Relaxed structures from a DFT study of B on C's site next to N on C's site in SiC (P63mc); 4H polytype, on the C site with 4 Si at 1.89 Å and the C site with 4 Si at 1.88 to 1.90 Å

They can include metastable forms, forms that only their symmetry keeps from distorting, and reference structures, such as a clean host or a free molecule. Many lattices were held, and may come from another functional. Learned potentials proposed many of the starting structures, and made any amorphous part.

A supercell with the defect (1 B, 78 C, 1 N and 80 Si atoms), relaxed in r2SCAN:
160
Lattice="-6.1558 10.6622 0 7.6948 -2.6655 -10.0772 -12.3116 -5.3311 0" pbc="T T T"
Si -3.078 -5.336 -10.074
Si -0.002 -5.332 -10.075
Si 4.624 -2.664 -10.075
Si -7.698 2.667 -10.073
Si 0.004 5.336 -10.075
C -6.168 -5.302 -8.189
C -3.066 -5.302 -8.186
C -7.693 -2.663 -8.19
C -4.617 -2.661 -8.19
C -1.537 -2.654 -8.19
C 1.528 -2.666 -8.188
C 4.59 -2.672 -8.168
C -9.215 -0.023 -8.189
C -6.152 0 -8.189
C -3.078 -0.001 -8.19
C 0.001 0.005 -8.191
C 3.079 0 -8.187
B -10.774 2.666 -8.163
C -7.664 2.663 -8.186
C -4.607 2.664 -8.189
C -1.542 2.657 -8.19
C 1.541 2.668 -8.187
C -6.158 5.331 -8.187
C -3.084 5.328 -8.189
C -0.02 5.312 -8.169
Si -4.619 -6.19 -7.555
Si -0.007 -3.554 -7.561
Si -6.161 -3.547 -7.561
Si -3.073 -3.544 -7.561
Si -7.692 -0.895 -7.561
Si -4.617 -0.889 -7.56
Si -1.537 -0.884 -7.56
Si 1.538 -0.887 -7.562
Si 4.624 -0.885 -7.565
Si -9.21 1.762 -7.555
Si -6.146 1.778 -7.56
Si -3.077 1.774 -7.56
Si 0.002 1.779 -7.562
Si 3.081 1.78 -7.562
Si -7.702 4.44 -7.561
Si -4.622 4.44 -7.56
Si -1.55 4.431 -7.566
Si 1.545 4.449 -7.565
Si -3.095 7.105 -7.565
Si -0.017 7.099 -7.584
C -7.679 -6.235 -5.665
C -9.232 -3.552 -5.666
C -6.158 -3.55 -5.662
C -3.08 -3.554 -5.664
C -10.779 -0.864 -5.665
C -7.694 -0.89 -5.662
C -4.617 -0.886 -5.665
C -1.539 -0.887 -5.666
C 1.541 -0.888 -5.667
C -6.158 1.776 -5.662
C -3.077 1.782 -5.665
C 0 1.782 -5.667
C -7.702 4.44 -5.661
C -4.621 4.442 -5.663
C -1.538 4.46 -5.667
C -6.154 7.107 -5.665
C -3.064 7.103 -5.667
N -12.337 1.764 -5.632
C -9.234 1.763 -5.641
C -10.787 4.452 -5.641
Si -10.754 2.677 -5.057
Si -6.153 -5.32 -5.028
Si -7.693 -2.664 -5.036
Si -4.616 -2.663 -5.039
Si -1.54 -2.666 -5.041
Si -9.224 -0.001 -5.028
Si -6.155 0.001 -5.038
Si -3.078 0.001 -5.041
Si 0 0.002 -5.04
Si 3.08 -0.002 -5.041
Si -7.695 2.665 -5.032
Si -4.62 2.664 -5.037
Si -1.537 2.668 -5.04
Si 1.538 2.67 -5.041
Si -9.236 5.333 -5.032
Si -6.161 5.33 -5.039
Si -3.087 5.328 -5.035
Si -0.006 5.313 -5.03
Si -4.616 7.998 -5.041
Si -1.558 8.003 -5.03
C -9.23 -5.333 -3.158
C -10.772 -2.661 -3.158
C -12.313 0.01 -3.161
C -3.08 -0.001 -3.156
C 0 0 -3.156
C -13.842 2.659 -3.161
C -10.786 2.658 -3.173
C -1.539 2.67 -3.158
C -3.079 5.33 -3.151
C -7.697 7.995 -3.156
C -4.613 7.994 -3.159
C -7.696 -2.666 -3.149
C -4.617 -2.665 -3.149
C -9.233 -0.004 -3.143
C -6.156 -0.001 -3.149
C -7.694 2.666 -3.145
C -4.618 2.664 -3.149
C -12.315 5.334 -3.143
C -9.233 5.332 -3.145
C -6.157 5.331 -3.15
Si -10.77 -4.441 -2.524
Si -7.696 -4.441 -2.513
Si -12.311 -1.781 -2.522
Si -9.233 -1.78 -2.513
Si -6.156 -1.778 -2.517
Si -3.076 -1.776 -2.52
Si -13.856 0.885 -2.515
Si -10.768 0.887 -2.519
Si -7.693 0.887 -2.516
Si -4.615 0.886 -2.517
Si -1.543 0.89 -2.526
Si -15.392 3.556 -2.522
Si -12.31 3.558 -2.519
Si -9.234 3.553 -2.526
Si -6.155 3.555 -2.515
Si -3.079 3.552 -2.518
Si -10.772 6.221 -2.516
Si -7.694 6.221 -2.515
Si -4.619 6.219 -2.518
Si -6.156 8.88 -2.526
C -10.764 -4.438 -0.644
C -12.311 -1.775 -0.629
C -9.233 -1.777 -0.622
C -6.156 -1.778 -0.623
C -13.85 0.889 -0.627
C -10.773 0.889 -0.628
C -7.694 0.889 -0.623
C -4.616 0.886 -0.619
C -1.551 0.896 -0.648
C -15.387 3.553 -0.629
C -12.311 3.553 -0.627
C -9.238 3.551 -0.63
C -6.155 3.555 -0.622
C -3.078 3.555 -0.626
C -13.85 6.219 -0.622
C -10.772 6.22 -0.623
C -7.695 6.22 -0.619
C -4.615 6.219 -0.627
C -9.232 8.885 -0.622
C -6.155 8.871 -0.648
Si -12.312 -0.002 0
Si -9.233 0 0
Si -6.157 -0.001 0.001
Si -0.005 -0.004 -0.012
Si -13.851 2.666 0.001
Si -10.774 2.664 0
Si -7.695 2.665 -0.003
Si -4.615 2.666 0
Si -1.54 2.663 0
Si -12.312 5.332 0
Si -9.235 5.329 -0.002
Si -6.154 5.333 0.001
Si -3.079 5.33 0
Si -10.773 7.997 -0.001
Si -4.619 7.997 0
